Relaxed structures: amorphous Ge5Se63Te32

A learned potential made each cell by melting and quenching, and DFT then relaxed it at 0 K.

A cell of the glass, with its volume free (Ge5Se63Te32), relaxed in r2SCAN+rVV10:
100
Lattice="14.7758 0 0 0 14.7758 0 0 0 14.7758" pbc="T T T"
Se 11.653 4.061 0.124
Se 5.358 1.585 0.228
Te 14.202 0.591 0.373
Te 9.968 8.434 0.48
Se 2.405 10.45 0.939
Se 13.206 9.444 1.176
Te 2.897 7.978 1.411
Se 14.607 12.883 1.443
Se 7.249 4.629 1.587
Te 10.103 1.576 1.748
Se 8.507 11.808 1.741
Se 3.159 3.993 1.875
Se 14.69 5.939 1.914
Te 4.888 11.251 1.97
Ge 5.43 3.184 2.071
Ge 12.687 4.674 2.224
Se 2.855 0.365 2.509
Se 6.828 13.042 2.812
Te 7.144 6.713 3.106
Se 13.052 2.505 3.178
Se 10.937 5.952 3.233
Se 10.408 11.89 3.233
Te 2.74 12.895 3.663
Se 9.386 0.443 3.916
Te 3.965 8.806 3.974
Se 10.292 9.69 4.045
Se 5.698 1.892 4.064
Se 2.463 3.995 4.112
Se 14.504 8.814 4.223
Te 0.35 6.293 4.433
Te 8.131 2.588 4.646
Se 13.211 12.172 4.564
Te 0.033 14.27 4.739
Te 7.859 9.685 4.939
Te 2.388 1.545 5.039
Se 10.377 4.699 5.137
Te 1.748 9.79 5.431
Se 13.533 2.933 5.502
Te 7.391 5.626 5.644
Te 4.599 13.159 5.802
Se 4.8 5.83 6.099
Se 13.119 0.784 6.338
Se 13.292 11.12 6.644
Se 12.215 7.393 6.807
Se 9.378 13.113 6.785
Se 1.415 3.203 6.958
Se 4.497 9.732 7.15
Te 8.222 8.578 7.393
Se 3.021 14.054 7.582
Te 10.305 2.097 7.748
Ge 4.149 7.426 7.758
Se 8.497 0.235 7.857
Te 10.689 5.618 7.953
Se 1.968 6.617 7.993
Se 12.85 12.875 8.144
Se 1.73 12.213 8.293
Se 6.945 2.977 8.499
Te 3.31 4.059 8.497
Te 13.785 8.114 8.601
Se 10.094 11.744 8.558
Se 4.903 1.852 8.776
Se 8.043 10.55 9.009
Ge 3.548 10.854 9.054
Se 0.245 0.475 9.65
Se 5.637 7.047 9.592
Se 5.334 12.196 9.852
Se 11.364 1.976 10.078
Se 10.33 7.168 10.063
Se 14.707 2.788 10.172
Se 12.271 9.616 10.22
Se 7.535 4.198 10.406
Te 13.887 11.579 10.502
Se 2.465 9.377 10.583
Se 2.037 3.515 10.77
Te 9.823 14.716 10.99
Te 14.033 6.045 11.247
Se 4.036 13.582 11.241
Ge 4.383 8.133 11.291
Se 0.984 14.319 11.656
Se 7.714 8.223 12.02
Te 11.325 5.999 12.065
Se 10.844 11.406 12.106
Se 7.592 13.438 12.08
Te 8.328 2.585 12.384
Se 3.632 6.316 12.587
Se 5.817 9.559 12.571
Se 0.109 10.559 12.859
Se 13.677 14.338 12.887
Te 5.668 3.04 12.954
Te 8.648 11.366 13.134
Te 3.301 11.947 13.214
Se 10.718 0.29 13.429
Se 1.86 7.538 13.535
Se 13.338 2.992 13.644
Te 0.279 5.105 13.666
Se 8.311 7 13.958
Se 12.308 8.042 14.199
Te 13.251 11.599 14.469
Te 8.402 0.359 14.611
Se 5.203 12.833 14.701

A cell of the glass, with its volume free (Ge5Se63Te32), relaxed in r2SCAN+rVV10:
100
Lattice="14.8305 0 0 0 14.8305 0 0 0 14.8305" pbc="T T T"
Te 14.529 11.998 0.09
Se 3.945 12.488 0.181
Se 6.412 1.391 0.353
Se 7.739 7.965 0.422
Se 1.119 5.396 0.701
Se 13.581 8.102 0.991
Te 5.523 10.708 1.006
Te 8.152 12.187 1.049
Se 10.469 13.529 1.049
Te 1.123 1.982 1.279
Te 4.306 7.33 1.363
Se 3.3 4.969 1.473
Se 1.346 14.401 2.026
Te 13.434 10.389 2.219
Te 4.028 14.285 2.539
Se 8.191 5.69 2.721
Te 0.6 7.214 2.706
Se 12.787 2.616 2.816
Se 6.419 4.177 2.753
Te 8.692 0.792 2.857
Se 10.613 3.475 3.037
Se 12.769 0.265 3.232
Se 9.778 9.958 3.413
Se 3.349 11.898 3.408
Te 7.008 13.418 3.417
Se 0.356 10.004 3.96
Se 7.155 2.448 4.199
Se 13.992 6.115 4.306
Te 7.363 9.259 4.278
Se 3.78 2.71 4.387
Te 11.47 8.367 4.361
Te 14.806 0.126 4.74
Se 1.667 3.725 4.7
Se 3.643 0.439 5.045
Te 8.074 6.709 5.085
Te 3.165 7.699 5.208
Te 9.777 3.699 5.516
Te 12.705 11.872 5.708
Se 2.922 12.072 5.685
Se 12.047 4.743 6.332
Se 1.187 8.587 6.53
Se 12.226 9.507 6.556
Se 5.002 11.58 6.71
Te 10.602 13.38 6.675
Se 13.651 1.254 6.78
Se 4.121 5.955 6.821
Se 6.425 0.528 6.888
Ge 2.17 4.561 6.897
Te 8.445 10.475 7.303
Se 6.654 8.522 7.63
Se 0.203 5.502 7.844
Se 0.139 12.42 7.969
Ge 5.237 13.585 8.006
Se 8.327 0.723 8.338
Se 2.832 2.731 8.252
Se 2.605 9.209 8.397
Se 8.964 3.032 8.46
Ge 13.809 14.472 8.51
Te 11.545 5.3 8.724
Se 3.114 14.442 8.725
Se 11.447 14.069 9.011
Te 5.266 3.533 9.091
Te 0.011 3.121 9.208
Se 1.941 12.573 9.512
Se 12.327 3.154 9.839
Se 8.993 10.602 9.778
Se 6.394 8.217 9.893
Se 6.642 12.997 9.859
Se 7.798 4.346 10.034
Se 0.793 9.078 9.977
Se 10.026 8.508 10.104
Se 12.349 8.996 10.187
Se 14.772 0.586 10.402
Se 2.499 6.185 10.469
Se 4.516 9.513 10.627
Te 4.553 5.024 11.36
Te 11.938 12.318 11.377
Te 4.961 12.01 11.461
Se 7.963 1.564 11.643
Te 1.016 4.5 11.815
Te 4.02 0.86 11.976
Te 1.581 10.316 12.067
Se 13.637 5.406 12.392
Te 9.13 5.953 12.456
Se 12.236 14.563 12.528
Te 13.039 8.337 12.555
Se 8.298 14.223 12.589
Se 2.062 14.507 13.167
Se 8.894 11.077 13.257
Te 6.879 9.693 13.4
Se 1.761 8.316 13.62
Se 0.48 1.319 13.683
Se 4.045 7.599 13.684
Ge 8.029 2.526 13.812
Ge 10.252 14.778 13.849
Se 4.646 2.355 13.923
Te 12.232 10.858 13.859
Se 7.409 4.81 13.956
Se 9.856 7.557 14.422
Se 10.287 2.25 14.485

A cell of the glass, with its volume free (Ge5Se63Te32), relaxed in r2SCAN+rVV10:
100
Lattice="14.8561 0 0 0 14.8561 0 0 0 14.8561" pbc="T T T"
Te 6.168 4.533 0.204
Se 10.012 6.067 0.32
Se 8.59 14.184 0.64
Te 1.019 12.971 0.741
Se 13.098 9.709 0.874
Se 4.086 8.175 0.988
Se 0.727 9.832 1.039
Se 4.404 1.64 1.085
Se 13.292 5.338 1.054
Ge 0.594 4.288 1.346
Te 12.338 14.099 1.425
Te 7.81 6.327 1.515
Te 5.264 10.495 1.458
Se 4.754 14.228 1.698
Se 8.677 1.614 1.833
Se 0.3 1.993 1.939
Te 9.904 12.788 2.256
Se 2.707 13.624 2.64
Se 12.197 4.148 2.742
Se 12.476 8.355 2.697
Se 1.445 5.473 3.285
Se 0.867 8.986 3.256
Se 7.088 12.337 3.367
Te 13.971 13.115 3.422
Se 10.022 1.185 3.634
Se 3.055 9.615 3.838
Se 3.23 1.871 4.105
Te 7.073 9.891 4.074
Se 11.287 9.77 4.246
Se 6.633 3.764 4.291
Ge 1.956 3.761 4.832
Te 12.72 5.607 4.865
Se 8.287 0.809 5.251
Se 9.091 6.441 5.304
Se 2.514 11.372 5.295
Ge 4.853 2.793 5.58
Se 12.437 13.421 5.583
Se 14.829 2.9 5.765
Se 7.005 5.649 5.792
Se 8.592 13.405 5.831
Te 4.681 13.797 5.931
Se 10.786 4.978 6.303
Se 1.547 7.863 6.343
Se 3.54 4.631 6.439
Se 12.164 9.603 6.402
Se 8.183 10.109 6.409
Te 1.12 0.782 6.823
Te 13.68 11.677 6.878
Se 5.643 1.032 7.038
Te 2.371 10.008 7.525
Se 14.462 7.369 7.603
Te 6.163 10.875 7.78
Se 3.103 13.233 7.992
Te 9.823 13.662 8.104
Se 13.877 0.298 8.189
Se 0.233 5.399 8.763
Te 2.482 2.817 9.118
Te 10.061 10.412 9.15
Te 8.134 5.014 9.158
Se 4.816 7.295 9.246
Se 7.645 13.796 9.434
Te 6.22 3.052 9.599
Se 11.973 6.952 9.63
Se 9.802 7.851 9.606
Se 6.18 9.156 9.684
Se 13.777 1.699 10.112
Se 2.733 8.157 10.128
Te 4.19 14.261 10.072
Se 14.476 9.532 10.415
Se 12.34 12.969 10.469
Se 2.195 0.851 10.702
Te 7.937 1.151 10.732
Se 11.216 3.439 10.656
Ge 1.56 6.078 10.661
Se 1.234 12.519 10.696
Se 3.337 4.546 10.885
Se 8.9 11.022 11.319
Se 13.003 8.003 11.477
Ge 14.061 11.605 11.501
Te 9.187 4.744 11.691
Te 13.339 14.778 12.091
Se 2.537 11.098 12.165
Se 6.151 5.458 12.621
Se 12.446 3.532 12.654
Se 5.802 12.759 12.793
Te 0.232 6.244 12.944
Se 10.758 11.186 12.869
Te 9.908 7.501 13.019
Te 6.448 7.994 12.979
Te 3.688 8.31 13.342
Te 10.698 14.747 13.417
Se 4.661 1.705 13.602
Te 7.224 2.121 13.585
Se 3.603 12.624 13.61
Se 13.614 12.041 13.767
Te 7.005 10.908 14.237
Se 1.953 4.719 14.309
Te 10.855 2.509 14.424
Te 0.813 0.866 14.547
Se 10.229 9.675 14.608

A cell of the glass, with its volume free (Ge5Se63Te32), relaxed in r2SCAN+rVV10:
100
Lattice="14.8277 0 0 0 14.8277 0 0 0 14.8277" pbc="T T T"
Te 1.771 2.473 0.119
Ge 8.421 9.829 0.258
Se 7.384 13.046 0.252
Se 0.126 0.605 0.565
Se 10.268 0.535 0.842
Se 10.09 8.266 0.937
Se 4.19 14.563 1.787
Te 9.98 4.6 1.94
Se 0.898 9.147 2.247
Se 6.98 9.692 2.155
Se 12 14.582 2.221
Se 8.628 1.303 2.363
Se 5.654 2.99 2.359
Se 4.173 4.758 2.715
Se 0.475 4.95 2.742
Se 2.926 8.007 2.684
Se 7.86 5.676 2.782
Ge 8.556 7.988 2.754
Te 7.694 13.725 2.794
Te 13.374 6.558 2.9
Se 13.36 11.342 3.134
Te 4.265 12.376 3.146
Te 10.976 12.415 3.285
Se 1.703 12.363 3.421
Se 4.529 1.298 3.567
Se 11.54 5.022 3.926
Se 1.545 14.679 3.856
Se 4.071 9.349 4.199
Te 13.466 2.222 4.691
Se 4.771 5.594 4.845
Se 9.344 8.303 4.957
Te 13.117 9.687 5.099
Te 0.816 5.735 5.359
Te 8.864 10.809 5.533
Te 14.431 14.63 5.556
Te 6.955 14.662 5.555
Te 10.781 14.815 5.731
Te 7.544 2.543 5.833
Se 2.578 8.876 6.099
Te 3.1 4.321 6.281
Se 14.138 3.816 6.58
Se 12.56 11.54 6.816
Se 8.864 13.6 6.979
Se 3.743 14.142 7.105
Te 10.313 2.271 7.278
Se 12.868 7.339 7.334
Te 9.232 5.924 7.392
Se 1.858 12.584 7.382
Te 3.385 10.543 7.771
Se 5.899 2.188 7.917
Se 0.339 7.115 7.908
Te 7.47 9.677 7.875
Te 6.563 6.128 8.008
Se 12.74 1.849 8.378
Te 14.473 10.753 8.385
Se 1.816 2.084 8.632
Se 3.367 6.779 8.878
Se 10.536 11.715 9.153
Te 6.841 11.98 9.185
Se 12.01 13.559 9.171
Se 11.899 8.264 9.298
Te 3.622 0.394 9.376
Se 9.955 4.733 9.563
Se 7.171 2.882 9.744
Se 14.045 12.758 10.023
Se 8.668 1.136 10.217
Se 3.92 4.844 10.164
Te 6.909 7.646 10.291
Se 13.699 5.038 10.373
Ge 12.873 2.802 10.549
Se 1.978 3.552 10.463
Ge 11.624 6.194 10.467
Te 4.018 8.461 10.782
Se 8.827 12.009 10.836
Se 2.474 12.18 11.047
Te 1.359 9.817 11.184
Se 14.59 1.371 11.443
Se 4.591 11.948 11.855
Se 12.555 10.63 12.038
Se 11.002 2.717 12.083
Te 10.415 9.165 12.192
Se 4.768 2.262 12.378
Te 7.842 0.011 12.451
Te 1.645 6.156 12.535
Se 11.021 6.749 12.718
Se 7.006 9.536 13.123
Se 11.827 14.183 13.225
Se 3.155 0.918 13.353
Ge 13.506 1.061 13.552
Se 6.8 2.014 13.595
Se 12.438 3.171 13.914
Se 5.382 6.283 13.932
Se 14.646 7.039 13.926
Te 4.788 8.846 14.14
Te 13.044 12.05 14.083
Se 4.2 11.939 14.395
Se 3.245 5.629 14.523
Te 1.003 9.563 14.454
Se 9.399 11.943 14.625
Se 1.939 12.147 14.551

A cell of the glass, with its volume free (Ge5Se63Te32), relaxed in r2SCAN+rVV10:
100
Lattice="14.7735 0 0 0 14.7735 0 0 0 14.7735" pbc="T T T"
Te 6.106 11.824 0.025
Se 3.205 1.797 0.243
Se 9.015 8.863 0.161
Se 6.603 3.376 0.365
Se 11.366 4.011 0.506
Se 13.55 1.356 0.821
Te 5.653 7.84 1.218
Te 11.709 14.183 1.158
Se 7.998 2.051 1.714
Se 13.26 10.261 1.722
Se 5.765 13.689 1.727
Se 1.146 13.25 1.777
Te 12.523 5.952 1.893
Se 9.94 11.883 2.038
Se 7.097 6.076 2.198
Se 3.286 7.086 2.184
Te 2.44 11.094 2.18
Se 9.264 3.489 3.049
Te 13.713 12.543 3.034
Te 0.238 3.9 3.052
Se 4.258 3.547 3.191
Te 14.096 8.456 3.328
Se 7.339 9.559 3.858
Se 3.911 5.773 3.993
Te 5.973 12.542 3.979
Te 2.193 2.245 4.053
Te 8.277 7.223 4.314
Se 3.438 11.614 4.409
Se 8.95 13.14 4.383
Se 13.355 0.411 4.482
Se 7.796 3.557 5.013
Se 12.149 8.419 5.008
Te 0.573 5.812 5.115
Te 11.927 11.138 5.352
Se 14.515 11.344 5.58
Te 4.935 8.618 5.861
Se 12.146 14.091 6.074
Te 9.472 0.108 6.186
Se 13.265 2.987 6.229
Te 8.695 10.548 6.175
Te 12.874 5.718 6.285
Se 6.7 6.78 6.282
Se 6.454 0.597 6.518
Se 9.491 3.365 6.643
Se 3.845 3.336 6.672
Se 6.024 13.1 7.074
Se 3.487 7.036 7.356
Te 0.339 9.483 7.389
Te 1.181 0.934 7.605
Se 9.661 5.391 7.772
Se 12.306 2.069 8.047
Se 8.659 8.631 8.038
Se 5.717 3.793 8.111
Se 2.151 3.252 8.285
Se 1.917 11.168 8.352
Se 9.628 14.048 8.555
Se 12.212 10.156 8.799
Te 6.095 1.413 9.036
Te 9.693 10.75 9.019
Te 13.162 12.6 9.034
Se 4.8 6.707 9.279
Se 14.217 0.999 9.354
Te 0.796 6.061 9.474
Te 6.822 12.914 9.488
Te 8.359 4.817 10.039
Se 4.271 8.921 10.01
Te 9.153 2.205 10.147
Se 0.006 8.374 10.324
Se 0.484 11.9 10.271
Se 4.443 12.178 10.35
Se 12.369 4.649 10.985
Se 2.69 0.985 11.213
Se 10.188 7.899 11.218
Se 0.926 4.716 11.577
Te 11.115 13.484 11.696
Te 11.42 2.466 11.856
Se 7.311 10.335 11.906
Ge 3.981 13.871 11.931
Se 5.576 2.193 12.019
Se 1.789 9.143 11.953
Ge 5.368 8.905 12.111
Se 3.262 4.895 12.248
Se 6.567 6.845 12.445
Ge 11.28 6.166 12.479
Ge 8.404 8.369 12.698
Se 11.826 11.24 12.664
Se 7.572 3.14 12.898
Se 6.021 14.733 12.866
Te 14.23 12.143 13.187
Ge 1.846 0.71 13.446
Se 14.292 1.257 13.355
Se 12.835 7.69 13.393
Se 2.542 13.17 13.719
Se 3.911 9.632 13.76
Se 0.446 9.87 13.798
Te 9.758 14.666 13.884
Se 9.748 5.269 14.072
Te 9.007 11.507 14.548
Te 2.885 4.342 14.663
Se 14.173 6.316 14.752

A cell of the glass, with its volume free (Ge5Se63Te32), relaxed in r2SCAN+rVV10:
100
Lattice="14.858 0 0 0 14.858 0 0 0 14.858" pbc="T T T"
Se 2.238 10.584 0.091
Te 13.242 11.234 0.269
Se 0.447 9.185 0.417
Se 6.722 11.75 0.431
Te 9.856 9.387 0.664
Se 13.433 4.276 0.98
Te 7.533 5.885 1.096
Se 8.798 12.518 1.155
Se 4.347 3.696 1.342
Se 12.153 13.436 1.311
Te 1.821 6.577 1.364
Se 8.58 0.034 1.548
Se 2.05 3.959 1.584
Se 3.266 13.513 1.663
Se 12.16 9.694 1.937
Se 9.959 2.979 2.353
Te 11.434 5.109 2.378
Se 5.562 11.023 2.444
Se 5.867 6.609 2.828
Te 1.028 13.039 2.812
Se 4.191 0.401 3.013
Se 0.137 6.513 3.378
Se 9.415 7.591 3.46
Se 7.448 10.54 3.736
Te 6.371 14.524 4.035
Se 10.293 1.626 4.184
Ge 6.961 8.219 4.3
Se 1.414 9.462 4.37
Te 12.909 12.871 4.507
Te 7.204 4.096 4.744
Se 10.308 9.354 4.787
Se 1.845 11.696 4.845
Se 4.454 8.5 4.878
Te 13.723 9.184 4.976
Se 1.267 5.471 5.142
Se 4.913 3.116 5.298
Se 13.709 0.331 5.387
Te 12.553 4.422 5.635
Te 9.332 13.025 5.811
Se 8.786 2.474 5.92
Te 1.242 0.157 6.219
Se 4.613 10.373 6.222
Se 13.316 11.185 6.464
Se 5.512 14.368 6.47
Se 7.369 7.762 6.646
Ge 9.535 8.65 6.928
Te 10.23 5.008 7.058
Te 2.091 7.015 7.058
Se 10.453 14.782 7.341
Te 7.146 12.564 7.406
Se 13.658 3.052 7.481
Te 5.224 2.642 7.81
Se 2.107 4.777 8.126
Se 11.037 7.288 8.121
Se 0.024 8.222 8.081
Se 12.509 14.034 8.237
Se 9.47 10.57 8.396
Se 4.886 9.785 8.493
Se 0.818 14.102 8.56
Te 4.941 5.236 8.769
Se 7.582 5.552 9.047
Se 13.681 4.652 9.185
Se 4.076 13.64 9.224
Te 2.708 10.79 9.372
Se 0.286 1.087 10.008
Se 1.441 8.542 9.954
Se 9.488 1.591 10.079
Se 8.522 9.108 10.083
Te 11.397 4.204 10.324
Te 8.535 14.029 10.339
Te 13.477 10.579 10.379
Te 12.001 12.908 10.519
Se 5.72 1.873 10.926
Te 5.56 13.701 11.147
Se 8.042 5.061 11.288
Ge 7.839 2.703 11.45
Se 2.072 1.385 11.453
Te 1.024 5.175 11.666
Se 5.699 11.052 11.651
Se 8.02 10.591 11.803
Te 0.268 12.336 11.943
Se 10.43 7.418 12.098
Se 12.479 3.031 12.347
Se 4.158 7.932 12.335
Se 2.371 10.969 12.539
Se 14.009 6.626 12.572
Se 8.812 13.651 12.924
Te 11.118 9.746 13.047
Te 3.173 5.736 13.289
Se 1.712 -0.001 13.356
Se 8.639 2.652 13.72
Ge 12.673 4.983 13.684
Te 4.747 2.819 13.757
Se 10.605 6.131 14.074
Ge 7.777 0.536 14.228
Te 12.388 0.26 14.279
Se 5.397 0.399 14.323
Se 7.411 7.969 14.425
Te 4.924 8.817 14.598
Te 0.007 1.348 14.761
